Relaxed surfaces of LaMn2Si2 (I4/mmm)

Miller indices refer to the conventional cell with roughly a = 4.1 Å, c = 10.7 Å. A slab's termination, or an adsorbate's site, needn't be the most stable one. Unless it was free, the lattice is the bulk crystal's, which may come from another functional.

A (103) slab (4 La, 8 Mn and 8 Si atoms), relaxed in RPBE:
20
Lattice="4.1798 0 0 -2.0899 8.1635 0 0 0 25.009" pbc="T T F"
Mn 2.09 1.498 8.046
Si 0 7.249 8.179
La 2.09 4.962 8.508
Si 0 2.592 8.784
Mn 0 0.085 9.113
Mn 0 6.625 10.551
Si 0 4.166 10.767
La 2.09 1.744 11.174
Si 2.09 7.478 11.517
Mn 2.09 5.006 11.843
Mn 0 3.433 13.166
Si 0 0.962 13.492
La 0 6.695 13.834
Si 2.09 4.273 14.242
Mn 2.09 1.814 14.458
Mn 0 0.191 15.895
Si 2.09 5.847 16.224
La 0 3.477 16.501
Si 2.09 1.19 16.83
Mn 0 6.941 16.963

A (103) slab with N added as an adsorbate (8 La, 16 Mn, 1 N and 16 Si atoms, net moment 0.4 μB), relaxed in RPBE with the first 20 atoms held:
41
Lattice="8.3597 0 0 -2.0899 8.1635 0 0 0 25.009" pbc="T T F"
Mn 2.09 1.498 6.796
Mn 6.27 1.498 6.796
Si 0 7.249 6.929
Si 4.18 7.249 6.929
La 2.09 4.962 7.258
La 6.27 4.962 7.258
Si 0 2.592 7.534
Si 4.18 2.592 7.534
Mn 0 0.085 7.863
Mn 4.18 0.085 7.863
Mn 0 6.625 9.301
Mn 4.18 6.625 9.301
Si 0 4.166 9.517
Si 4.18 4.166 9.517
La 2.09 1.744 9.924
La 6.27 1.744 9.924
Si 2.09 7.478 10.267
Si 6.27 7.478 10.267
Mn 2.09 5.006 10.593
Mn 6.27 5.006 10.593
Mn -0.011 3.423 11.946
Mn 4.192 3.427 11.944
Si 0.003 0.956 12.223
Si 4.179 0.959 12.208
La -0.005 6.693 12.557
La 4.185 6.708 12.585
Si 2.092 4.281 12.997
Si 6.27 4.304 13.024
Mn 2.092 1.798 13.158
Mn 6.269 1.849 13.202
Mn -0.019 0.222 14.591
Mn 4.197 0.255 14.564
Si 2.091 5.967 14.896
Si 6.267 5.909 14.978
La 0.129 3.502 15.502
La 4.051 3.497 15.51
Si 2.091 1.193 15.553
Si 6.267 1.213 15.559
Mn 0.008 6.982 15.702
Mn 4.169 6.982 15.735
N 2.088 2.725 16.412

A (103) slab with N added as an adsorbate (8 La, 16 Mn, 1 N and 16 Si atoms, net moment 0.5 μB), relaxed in RPBE with the first 20 atoms held:
41
Lattice="8.3597 0 0 -2.0899 8.1635 0 0 0 25.009" pbc="T T F"
Mn 2.09 1.498 6.796
Mn 6.27 1.498 6.796
Si 0 7.249 6.929
Si 4.18 7.249 6.929
La 2.09 4.962 7.258
La 6.27 4.962 7.258
Si 0 2.592 7.534
Si 4.18 2.592 7.534
Mn 0 0.085 7.863
Mn 4.18 0.085 7.863
Mn 0 6.625 9.301
Mn 4.18 6.625 9.301
Si 0 4.166 9.517
Si 4.18 4.166 9.517
La 2.09 1.744 9.924
La 6.27 1.744 9.924
Si 2.09 7.478 10.267
Si 6.27 7.478 10.267
Mn 2.09 5.006 10.593
Mn 6.27 5.006 10.593
Mn 0.002 3.429 11.916
Mn 4.172 3.426 11.916
Si 0.002 0.962 12.225
Si 4.178 0.961 12.228
La -0.001 6.713 12.595
La 4.175 6.686 12.576
Si 2.076 4.268 13.001
Si 6.272 4.265 12.997
Mn 2.086 1.816 13.206
Mn 6.272 1.799 13.211
Mn -0.021 0.231 14.612
Mn 4.18 0.204 14.604
Si 2.08 5.87 14.927
Si 6.177 5.912 14.956
La 4.163 3.45 15.28
La -0.024 3.484 15.386
Si 2.115 1.138 15.542
Si 6.249 1.192 15.59
Mn 4.1 6.966 15.708
Mn -0.018 6.872 15.847
N -1.072 5.365 16.23

A (103) slab with O added as an adsorbate (8 La, 16 Mn, 1 O and 16 Si atoms, net moment 0.2 μB), relaxed in RPBE with the first 20 atoms held:
41
Lattice="8.3597 0 0 -2.0899 8.1635 0 0 0 25.009" pbc="T T F"
Mn 2.09 1.498 6.796
Mn 6.27 1.498 6.796
Si 0 7.249 6.929
Si 4.18 7.249 6.929
La 2.09 4.962 7.258
La 6.27 4.962 7.258
Si 0 2.592 7.534
Si 4.18 2.592 7.534
Mn 0 0.085 7.863
Mn 4.18 0.085 7.863
Mn 0 6.625 9.301
Mn 4.18 6.625 9.301
Si 0 4.166 9.517
Si 4.18 4.166 9.517
La 2.09 1.744 9.924
La 6.27 1.744 9.924
Si 2.09 7.478 10.267
Si 6.27 7.478 10.267
Mn 2.09 5.006 10.593
Mn 6.27 5.006 10.593
Mn -0.009 3.429 11.942
Mn 4.19 3.434 11.941
Si 0.003 0.958 12.232
Si 4.179 0.963 12.219
La -0.004 6.698 12.559
La 4.184 6.71 12.584
Si 2.09 4.288 12.999
Si 6.271 4.309 13.023
Mn 2.092 1.829 13.146
Mn 6.269 1.858 13.2
Mn -0.017 0.217 14.606
Mn 4.203 0.259 14.578
Si 2.089 5.963 14.919
Si 6.267 5.881 14.998
La 0.112 3.508 15.389
La 4.07 3.51 15.394
Si 2.099 1.185 15.497
Si 6.269 1.236 15.563
Mn 0.002 6.969 15.71
Mn 4.173 6.991 15.727
O 2.091 2.627 16.455

A (103) slab (8 La, 16 Mn and 16 Si atoms), relaxed in RPBE with the first 20 atoms held:
40
Lattice="8.3597 0 0 -2.0899 8.1635 0 0 0 25.009" pbc="T T F"
Mn 2.09 1.498 6.796
Mn 6.27 1.498 6.796
Si 0 7.249 6.929
Si 4.18 7.249 6.929
La 2.09 4.962 7.258
La 6.27 4.962 7.258
Si 0 2.592 7.534
Si 4.18 2.592 7.534
Mn 0 0.085 7.863
Mn 4.18 0.085 7.863
Mn 0 6.625 9.301
Mn 4.18 6.625 9.301
Si 0 4.166 9.517
Si 4.18 4.166 9.517
La 2.09 1.744 9.924
La 6.27 1.744 9.924
Si 2.09 7.478 10.267
Si 6.27 7.478 10.267
Mn 2.09 5.006 10.593
Mn 6.27 5.006 10.593
Mn 0.001 3.432 11.915
Mn 4.18 3.432 11.916
Si 0.001 0.961 12.242
Si 4.181 0.961 12.242
La 0.001 6.694 12.582
La 4.18 6.694 12.582
Si 2.091 4.273 12.992
Si 6.271 4.273 12.991
Mn 2.091 1.812 13.209
Mn 6.271 1.813 13.207
Mn 0.002 0.192 14.644
Mn 4.18 0.192 14.644
Si 2.09 5.849 14.973
Si 6.27 5.848 14.973
La 0.001 3.477 15.253
La 4.18 3.477 15.252
Si 2.091 1.196 15.584
Si 6.271 1.195 15.579
Mn 0.001 6.946 15.712
Mn 4.181 6.944 15.712
